Relaxed structures: Fd-3m PrMg2(111) on Pm-3m LaPb3(111)

4 cells of PrMg2(111) on 3 of LaPb3(111), with [1-10] along [1-21]; the film is strained by −1.9% and −1.9% in the plane and +1.5% along its normal. The learned potential PET-MAD placed the film on the substrate, for up to three pairs of terminations. DFT then relaxed up to 6 Å on each side of the interface, with the rest of the substrate held and the rest of the film rigid, and the same atoms of each slab alone.

The interface (15 La, 48 Mg, 45 Pb and 24 Pr atoms), relaxed in r2SCAN+rVV10:
132
Lattice="0 12.0539 0 -10.439 -6.027 0 0 0 40.32" pbc="T T F"
Pb -8.688 -5.003 6.595
Pb -6.968 -2.024 6.598
Pb -8.724 1.016 6.599
Pb -5.208 1.024 6.595
Pb -1.765 1.016 6.599
Pb -3.488 4.003 6.598
Pb -5.244 7.043 6.599
Pb -1.728 7.051 6.595
Pb -0.008 10.03 6.598
La -3.494 -2.005 6.88
La -6.974 4.022 6.88
La -0.015 4.022 6.88
Pb -8.641 -3.049 9.468
Pb -5.292 -3.045 9.47
Pb -3.485 0.081 9.465
Pb -8.772 2.982 9.47
Pb -5.161 2.978 9.468
Pb -1.813 2.982 9.47
Pb -6.964 6.107 9.465
Pb -0.005 6.107 9.465
Pb -1.681 9.004 9.468
La -6.97 0.003 9.622
La -0.011 0.003 9.622
La -3.49 6.03 9.622
La -6.959 -4.018 12.337
Pb -8.699 -1.005 12.337
Pb -5.22 -1.005 12.337
Pb -1.74 -1.004 12.337
Pb -6.959 2.009 12.337
La -3.48 2.009 12.337
Pb 0 2.009 12.337
Pb -8.699 5.022 12.337
Pb -5.22 5.022 12.337
Pb -1.74 5.022 12.337
Pb -3.48 8.036 12.337
La 0 8.036 12.337
Pb -6.948 -2.066 15.078
La -10.438 -2.044 15.141
La -3.465 -1.985 15.135
Pb -8.752 0.998 15.088
Pb -5.179 1.04 15.111
La -6.981 4.014 15.145
Pb -3.498 3.972 15.096
Pb -1.705 7.033 15.073
Pb -5.231 7.07 15.085
Pb -1.732 1.007 15.186
Pb -8.705 7.004 15.174
Pb -0.005 10.061 15.179
La -6.981 -0.035 17.629
La -3.468 6.036 17.625
Pb -8.689 -2.999 17.976
Pb -3.513 -0.014 17.994
Pb -8.651 2.984 17.985
Pb -1.753 3.053 18.047
Pb -6.901 5.962 18.042
Pb -1.789 9.004 18.034
La -0.008 -0.001 18.06
Pb -5.18 -2.989 19.031
Pb -10.415 -0.068 19.028
Pb -5.261 3.001 18.996
Mg -10.419 -3.088 20.62
Mg -7.835 -1.546 20.637
Mg -2.579 -1.477 20.621
Mg -5.21 -0.022 20.619
Mg -2.568 1.444 20.572
Mg -7.854 1.489 20.622
Mg -10.425 3.04 20.56
Mg -7.895 4.511 20.626
Mg -2.61 4.497 20.642
Mg -5.225 6.014 20.647
Mg -7.883 7.501 20.56
Mg -2.603 7.523 20.655
Pr -5.247 2.984 22.515
Pr -0.006 5.984 22.536
Pr -5.219 9.024 22.542
Pr -0.015 12.032 22.584
Mg -6.96 -0.015 23.121
Mg -1.751 2.995 23.118
Mg -6.961 6.018 23.116
Mg -1.733 9.023 23.116
Pr -8.704 -3.042 23.719
Pr -3.454 0.003 23.725
Pr -8.71 3.018 23.723
Pr -3.474 6.027 23.745
Mg -6.085 -1.512 25.669
Mg -8.698 -0.008 25.67
Mg -6.087 1.498 25.668
Mg -0.865 1.501 25.669
Mg -3.478 3.005 25.67
Mg -6.085 4.515 25.669
Mg -0.867 4.511 25.668
Mg -8.698 6.019 25.67
Mg -6.087 7.525 25.668
Mg -0.865 7.528 25.669
Mg -3.478 9.032 25.67
Mg -0.867 10.538 25.668
Pr -8.689 -3.025 27.611
Pr -3.469 -0.011 27.611
Pr -8.689 3.002 27.611
Pr -3.469 6.016 27.611
Mg -10.436 -0.008 28.212
Mg -5.216 3.005 28.212
Mg -10.436 6.019 28.212
Mg -5.216 9.032 28.212
Pr -6.955 -0.006 28.818
Pr -1.735 3.008 28.818
Pr -6.955 6.021 28.818
Pr -1.735 9.035 28.818
Mg -9.564 -4.533 30.766
Mg -6.953 -3.023 30.77
Mg -9.566 -1.515 30.763
Mg -4.345 -1.519 30.766
Mg -1.734 -0.01 30.77
Mg -9.564 1.494 30.766
Mg -4.347 1.499 30.763
Mg -6.953 3.004 30.77
Mg -9.566 4.512 30.763
Mg -4.345 4.508 30.766
Mg -1.734 6.017 30.77
Mg -4.347 7.526 30.763
Pr -6.951 -0.009 32.674
Pr -1.731 3.005 32.674
Pr -6.951 6.018 32.674
Pr -1.731 9.032 32.674
Mg -8.702 -3.025 33.413
Mg -3.483 -0.012 33.413
Mg -8.702 3.002 33.413
Mg -3.483 6.015 33.413
Pr -5.224 2.997 33.751
Pr -0.005 6.011 33.751
Pr -5.224 9.024 33.751
Pr -0.005 12.038 33.751

The strained slab of Fd-3m PrMg2(111) alone (48 Mg and 24 Pr atoms), relaxed in r2SCAN+rVV10:
72
Lattice="0 12.0539 0 -10.439 -6.027 0 0 0 26.88" pbc="T T F"
Mg -7.839 -1.52 6.86
Mg -5.258 -0.034 6.86
Mg -7.842 1.458 6.861
Mg -2.619 1.494 6.861
Mg -0.039 2.981 6.86
Mg -7.838 4.507 6.861
Mg -2.622 4.472 6.862
Mg -5.258 5.993 6.861
Mg -7.841 7.485 6.862
Mg -2.62 7.521 6.861
Mg -0.039 9.008 6.861
Mg -2.623 10.498 6.862
Pr -5.251 2.967 8.834
Pr -0.032 5.98 8.834
Pr -5.251 8.994 8.833
Pr -0.032 12.007 8.832
Mg -6.978 -0.026 9.384
Mg -1.758 2.987 9.384
Mg -6.978 6.001 9.384
Mg -1.758 9.014 9.384
Pr -8.704 -3.018 9.857
Pr -3.484 -0.006 9.856
Pr -8.704 3.008 9.856
Pr -3.484 6.021 9.855
Mg -6.098 -1.521 11.916
Mg -8.711 -0.017 11.917
Mg -6.1 1.489 11.915
Mg -0.879 1.492 11.916
Mg -3.492 2.996 11.917
Mg -6.098 4.506 11.916
Mg -0.881 4.502 11.915
Mg -8.711 6.01 11.917
Mg -6.1 7.516 11.915
Mg -0.879 7.519 11.916
Mg -3.492 9.023 11.917
Mg -0.881 10.529 11.915
Pr -8.703 -3.034 13.858
Pr -3.483 -0.02 13.858
Pr -8.703 2.993 13.858
Pr -3.483 6.007 13.858
Mg -5.23 2.996 14.459
Mg -0.01 6.01 14.459
Mg -5.23 9.023 14.459
Mg -0.01 12.037 14.459
Pr -6.968 -0.015 15.065
Pr -1.749 2.999 15.065
Pr -6.968 6.012 15.065
Pr -1.749 9.025 15.065
Mg -9.578 -4.542 17.013
Mg -6.967 -3.032 17.017
Mg -9.58 -1.524 17.01
Mg -4.359 -1.528 17.013
Mg -1.747 -0.019 17.017
Mg -9.578 1.485 17.013
Mg -4.361 1.49 17.01
Mg -6.967 2.995 17.017
Mg -9.58 4.503 17.01
Mg -4.359 4.499 17.013
Mg -1.747 6.008 17.017
Mg -4.361 7.517 17.01
Pr -6.964 -0.018 18.921
Pr -1.745 2.996 18.921
Pr -6.964 6.009 18.921
Pr -1.745 9.023 18.921
Mg -8.716 -3.034 19.66
Mg -3.497 -0.021 19.66
Mg -8.716 2.992 19.66
Mg -3.497 6.006 19.66
Pr -5.238 2.988 19.998
Pr -0.018 6.002 19.998
Pr -5.238 9.015 19.998
Pr -0.018 12.029 19.998

The interface (15 La, 48 Mg, 45 Pb and 24 Pr atoms), relaxed in r2SCAN+rVV10:
132
Lattice="0 12.0539 0 -10.439 -6.027 0 0 0 40.32" pbc="T T F"
Pb -8.688 -5.003 6.669
Pb -6.968 -2.024 6.672
Pb -8.724 1.016 6.674
Pb -5.208 1.024 6.669
Pb -1.765 1.016 6.674
Pb -3.488 4.003 6.672
Pb -5.244 7.043 6.674
Pb -1.728 7.051 6.669
Pb -0.008 10.03 6.672
La -3.494 -2.005 6.955
La -6.974 4.022 6.955
La -0.015 4.022 6.955
Pb -8.641 -3.049 9.543
Pb -5.292 -3.045 9.545
Pb -3.485 0.081 9.54
Pb -8.772 2.982 9.545
Pb -5.161 2.978 9.543
Pb -1.813 2.982 9.545
Pb -6.964 6.107 9.54
Pb -0.005 6.107 9.54
Pb -1.681 9.004 9.543
La -6.97 0.003 9.696
La -0.011 0.003 9.696
La -3.49 6.03 9.696
La -6.959 -4.018 12.412
Pb -8.699 -1.005 12.412
Pb -5.22 -1.005 12.412
Pb -1.74 -1.004 12.412
Pb -6.959 2.009 12.412
La -3.48 2.009 12.412
Pb 0 2.009 12.412
Pb -8.699 5.022 12.412
Pb -5.22 5.022 12.412
Pb -1.74 5.022 12.412
Pb -3.48 8.036 12.412
La 0 8.036 12.412
Pb -6.976 -2.044 15.192
La -3.498 -2.003 15.229
Pb -8.728 0.994 15.22
Pb -5.2 1.006 15.185
Pb -1.758 1.008 15.182
Pb -10.428 3.987 15.221
La -6.946 4.006 15.23
Pb -3.484 3.996 15.18
La -0.001 4.006 15.226
Pb -8.661 7.037 15.209
Pb -5.245 7.059 15.204
Pb -1.725 7.05 15.227
La -6.877 -0.013 17.814
La -0.05 0.06 17.823
La -3.525 5.952 17.811
Pb -8.701 -3.051 18.172
Pb -5.229 -3.006 18.208
Pb -6.939 5.997 18.22
Pb -3.437 -0.272 18.303
Pb -8.662 2.876 18.265
Pb -5.455 3.086 18.293
Pb -1.542 3.156 18.307
Pb -0.12 6.044 18.261
Pb -1.63 9.127 18.251
Pr -3.487 1.981 20.566
Pr -8.713 -0.976 20.744
Pr -3.406 7.988 20.739
Mg -10.432 -4.054 20.845
Mg -5.234 -1.022 20.841
Pr -8.753 4.947 20.76
Mg -5.208 5.021 20.84
Mg -10.436 1.986 20.909
Pr -6.961 8.022 21.059
Pr -7 2.046 21.454
Pr -1.671 5.016 21.452
Pr -1.765 10.969 21.466
Mg -9.565 -2.535 23.529
Mg -4.366 -2.508 23.517
Mg -4.351 0.491 23.529
Mg -1.73 2.004 23.514
Mg -4.346 3.519 23.513
Mg -6.933 5.033 23.521
Mg -9.576 -5.507 23.558
Mg -6.933 -1.011 23.558
Mg -9.567 0.507 23.565
Mg -9.576 3.5 23.583
Mg -4.354 6.509 23.564
Mg -1.722 8.021 23.568
Pr -6.943 -4.004 25.416
Pr -6.96 2.019 25.458
Pr -1.734 5.041 25.458
Pr -1.716 11.057 25.466
Mg -8.683 -0.993 26.084
Mg -3.464 2.021 26.084
Mg -8.683 5.034 26.084
Mg -3.464 8.048 26.084
Pr -10.422 -4.004 26.69
Pr -5.202 -0.99 26.69
Pr -10.422 2.023 26.69
Pr -5.202 5.037 26.69
Mg -7.812 -2.496 28.632
Mg -10.425 -0.992 28.634
Mg -7.814 0.513 28.632
Mg -2.592 0.517 28.632
Mg -5.205 2.021 28.634
Mg -7.812 3.531 28.632
Mg -2.594 3.527 28.632
Mg -10.425 5.035 28.634
Mg -7.814 6.54 28.632
Mg -2.592 6.544 28.632
Mg -5.205 8.048 28.634
Mg -2.594 9.554 28.632
Pr -10.424 -4.007 30.601
Pr -5.205 -0.993 30.601
Pr -10.424 2.02 30.601
Pr -5.205 5.034 30.601
Mg -6.949 -4.008 31.153
Mg -1.73 -0.994 31.153
Mg -6.949 2.019 31.153
Mg -1.73 5.032 31.153
Pr -8.697 -0.994 31.788
Pr -3.478 2.019 31.788
Pr -8.697 5.033 31.788
Pr -3.478 8.046 31.788
Mg -8.686 -4.008 33.661
Mg -6.091 -2.514 33.659
Mg -3.466 -0.995 33.661
Mg -6.094 0.518 33.657
Mg -0.872 0.499 33.659
Mg -8.686 2.019 33.661
Mg -6.091 3.513 33.659
Mg -0.875 3.532 33.657
Mg -3.466 5.032 33.661
Mg -6.094 6.545 33.657
Mg -0.872 6.526 33.659
Mg -0.875 9.559 33.657

The strained slab of Fd-3m PrMg2(111) alone (48 Mg and 24 Pr atoms), relaxed in r2SCAN+rVV10:
72
Lattice="0 12.0539 0 -10.439 -6.027 0 0 0 26.88" pbc="T T F"
Pr -8.694 -0.967 6.894
Pr -3.482 2.04 6.894
Pr -8.673 5.039 6.895
Pr -3.487 8.017 6.894
Mg -5.229 -1.02 7.231
Mg -0.009 1.999 7.231
Mg -5.231 5.007 7.244
Mg -0.015 8.03 7.235
Pr -6.995 1.945 7.998
Pr -1.775 4.967 8.001
Pr -6.989 7.97 8.001
Pr -1.769 11 8.008
Mg -9.58 -2.526 9.865
Mg -6.973 -1.028 9.862
Mg -9.586 0.482 9.863
Mg -4.36 0.485 9.865
Mg -1.754 1.987 9.862
Mg -9.581 3.5 9.867
Mg -4.368 3.492 9.866
Mg -6.974 4.996 9.869
Mg -9.584 6.509 9.86
Mg -4.362 6.511 9.873
Mg -1.755 8.012 9.863
Mg -4.367 9.519 9.858
Pr -6.963 -4.014 11.831
Pr -1.743 -1.003 11.83
Pr -6.963 2.01 11.83
Pr -1.742 5.025 11.83
Mg -8.711 -1.016 12.415
Mg -3.492 1.998 12.415
Mg -8.711 5.011 12.415
Mg -3.492 8.024 12.415
Pr -5.231 -1.013 13.021
Pr -0.011 2 13.021
Pr -5.231 5.013 13.021
Pr -0.011 8.027 13.021
Mg -7.84 -2.52 14.964
Mg -7.842 0.49 14.964
Mg -2.62 0.494 14.964
Mg -5.234 1.998 14.965
Mg -7.84 3.507 14.964
Mg -2.623 3.503 14.964
Mg -0.014 5.011 14.965
Mg -7.842 6.517 14.964
Mg -2.62 6.521 14.964
Mg -5.234 8.025 14.965
Mg -2.623 9.53 14.964
Mg -0.014 11.038 14.965
Pr -5.233 -1.016 16.933
Pr -0.013 1.997 16.933
Pr -5.233 5.01 16.933
Pr -0.013 8.024 16.933
Mg -6.977 1.996 17.485
Mg -1.758 5.009 17.485
Mg -6.977 8.023 17.485
Mg -1.758 11.036 17.485
Pr -8.725 -1.018 18.12
Pr -3.506 1.996 18.12
Pr -8.725 5.009 18.12
Pr -3.506 8.023 18.12
Mg -8.714 -4.032 19.992
Mg -6.119 -2.538 19.991
Mg -3.495 -1.018 19.992
Mg -6.122 0.495 19.988
Mg -0.9 0.476 19.991
Mg -8.714 1.995 19.992
Mg -6.119 3.489 19.991
Mg -0.903 3.508 19.988
Mg -3.495 5.009 19.992
Mg -6.122 6.522 19.988
Mg -0.9 6.503 19.991
Mg -0.903 9.535 19.988
